Relaxed structures: V3Al

The amount of Ta in V3Al was varied, by putting it in place of one V atom (9-fold site) in cells of 32, 16 and 8 atoms. In each cell the atoms and the lattice relaxed.

V3Al (P4/mmm), relaxed in HSE06 (our DFT code):
{"group": "P4/mmm", "cell": {"a": 3.058, "c": 5.811}, "sites": [["Al", "1b", 0, 0, 0.5], ["V", "1a", 0, 0, 0], ["V", "2h", 0.5, 0.5, 0.2221]]}

Ta substituting for V (9-fold site) in V3Al (P4/mmm), 4.17% Ta, relaxed in r2SCAN (our DFT code):
{"group": "I4mm", "cell": {"a": 8.714, "c": 11.729}, "sites": [["Al", "8d", 0, 0.2528, 0.7496], ["Al", "8d", 0, 0.261, 0.2526], ["Ta", "2a", 0, 0, 0.1229], ["V", "2a", 0, 0, 0.3817], ["V", "2a", 0, 0, 0.6148], ["V", "2a", 0, 0, 0.883], ["V", "4b", 0, 0.5, 0.1102], ["V", "4b", 0, 0.5, 0.3896], ["V", "8c", 0.2497, 0.2497, 0.1123], ["V", "8c", 0.2499, 0.2499, 0.3872], ["V", "8d", 0, 0.2485, 0.4999], ["V", "8d", 0, 0.2522, 0.9979]]}

Ta substituting for V (9-fold site) in V3Al (P4/mmm), 4.17% Ta, relaxed in PBEsol (our DFT code):
{"group": "I4mm", "cell": {"a": 8.648, "c": 11.706}, "sites": [["Al", "8d", 0, 0.2521, 0.7495], ["Al", "8d", 0, 0.2608, 0.2527], ["Ta", "2a", 0, 0, 0.1225], ["V", "2a", 0, 0, 0.3822], ["V", "2a", 0, 0, 0.6137], ["V", "2a", 0, 0, 0.8841], ["V", "4b", 0, 0.5, 0.11], ["V", "4b", 0, 0.5, 0.3898], ["V", "8c", 0.2498, 0.2498, 0.1117], ["V", "8c", 0.2499, 0.2499, 0.3876], ["V", "8d", 0, 0.2485, 0.4998], ["V", "8d", 0, 0.2523, 0.998]]}

Ta substituting for V (9-fold site) in V3Al (P4/mmm), 4.17% Ta, relaxed in HSE06 (our DFT code):
{"group": "I4mm", "cell": {"a": 8.691, "c": 11.658}, "sites": [["Al", "8d", 0, 0.2527, 0.7495], ["Al", "8d", 0, 0.261, 0.2529], ["Ta", "2a", 0, 0, 0.1226], ["V", "2a", 0, 0, 0.3837], ["V", "2a", 0, 0, 0.6136], ["V", "2a", 0, 0, 0.8832], ["V", "4b", 0, 0.5, 0.1092], ["V", "4b", 0, 0.5, 0.3904], ["V", "8c", 0.2498, 0.2498, 0.1098], ["V", "8c", 0.2498, 0.2498, 0.3896], ["V", "8d", 0, 0.2489, 0.5], ["V", "8d", 0, 0.2521, 0.9977]]}

Ta substituting for V (9-fold site) in V3Al (P4/mmm), 8.33% Ta, relaxed in r2SCAN (our DFT code):
{"group": "I4mm", "cell": {"a": 6.191, "c": 11.726}, "sites": [["Al", "8c", 0.2327, 0.2327, 0.002], ["Ta", "2a", 0, 0, 0.3781], ["V", "2a", 0, 0, 0.1462], ["V", "2a", 0, 0, 0.6258], ["V", "2a", 0, 0, 0.8525], ["V", "4b", 0, 0.5, 0.1357], ["V", "4b", 0, 0.5, 0.3629], ["V", "8c", 0.247, 0.247, 0.748]]}

Ta substituting for V (9-fold site) in V3Al (P4/mmm), 8.33% Ta, relaxed in PBEsol (our DFT code):
{"group": "I4mm", "cell": {"a": 6.145, "c": 11.701}, "sites": [["Al", "8c", 0.2329, 0.2329, 0.0021], ["Ta", "2a", 0, 0, 0.3779], ["V", "2a", 0, 0, 0.1466], ["V", "2a", 0, 0, 0.6256], ["V", "2a", 0, 0, 0.8523], ["V", "4b", 0, 0.5, 0.1363], ["V", "4b", 0, 0.5, 0.3622], ["V", "8c", 0.2469, 0.2469, 0.748]]}

Ta substituting for V (9-fold site) in V3Al (P4/mmm), 8.33% Ta, relaxed in HSE06 (our DFT code):
{"group": "I4mm", "cell": {"a": 6.173, "c": 11.677}, "sites": [["Al", "8c", 0.2337, 0.2337, 0.0022], ["Ta", "2a", 0, 0, 0.3768], ["V", "2a", 0, 0, 0.1452], ["V", "2a", 0, 0, 0.6286], ["V", "2a", 0, 0, 0.852], ["V", "4b", 0, 0.5, 0.1385], ["V", "4b", 0, 0.5, 0.3601], ["V", "8c", 0.2472, 0.2472, 0.7478]]}

Ta substituting for V (9-fold site) in V3Al (P4/mmm), 16.7% Ta, relaxed in r2SCAN (our DFT code):
8
Lattice="-3.1121 3.1121 0 -3.1121 -3.1121 0 3.1121 0 5.9541" pbc="T T T"
V -1.556 1.556 1.32
Ta -1.556 -1.556 1.393
Al -3.112 0 3.04
Al 0 0 3.04
V -1.556 -1.556 4.599
V -1.556 1.556 4.588
V -3.112 0 5.895
V 0 0 5.895

Ta substituting for V (9-fold site) in V3Al (P4/mmm), 16.7% Ta, relaxed in PBEsol (our DFT code):
8
Lattice="-3.0885 3.0885 0 -3.0885 -3.0885 0 3.0885 0 5.9441" pbc="T T T"
V -1.544 1.544 1.309
Ta -1.544 -1.544 1.385
Al -3.089 0 3.036
Al 0 0 3.036
V -1.544 -1.544 4.597
V -1.544 1.544 4.587
V -3.089 0 5.885
V 0 0 5.885

Ta substituting for V (9-fold site) in V3Al (P4/mmm), 16.7% Ta, relaxed in LDA (Quantum ESPRESSO):
8
Lattice="-3.0555 3.0555 0 -3.0555 -3.0555 0 3.0555 0 5.8855" pbc="T T T"
V -1.528 1.528 1.294
Ta -1.528 -1.528 1.368
Al -3.056 0 3.007
Al 0 0 3.007
V -1.528 1.528 4.543
V -1.528 -1.528 4.554
V -3.056 0 5.828
V 0 0 5.828

Ta substituting for V (9-fold site) in V3Al (P4/mmm), 16.7% Ta, relaxed in r2SCAN+rVV10 (VASP):
8
Lattice="-3.1081 3.1081 0 -3.1081 -3.1081 0 3.1081 0 5.9425" pbc="T T T"
V -1.554 1.554 1.321
Ta -1.554 -1.554 1.393
Al -3.108 0 3.035
Al 0 0 3.035
V -1.554 -1.554 4.588
V -1.554 1.554 4.575
V -3.108 0 5.883
V 0 0 5.883

Ta substituting for V (9-fold site) in V3Al (P4/mmm), 16.7% Ta, relaxed in HSE06 (our DFT code):
8
Lattice="-3.1039 3.1039 0 -3.1039 -3.1039 0 3.1039 0 5.9325" pbc="T T T"
V -1.552 1.552 1.289
Ta -1.552 -1.552 1.377
Al -3.104 0 3.035
Al 0 0 3.035
V -1.552 -1.552 4.61
V -1.552 1.552 4.584
V -3.104 0 5.866
V 0 0 5.866
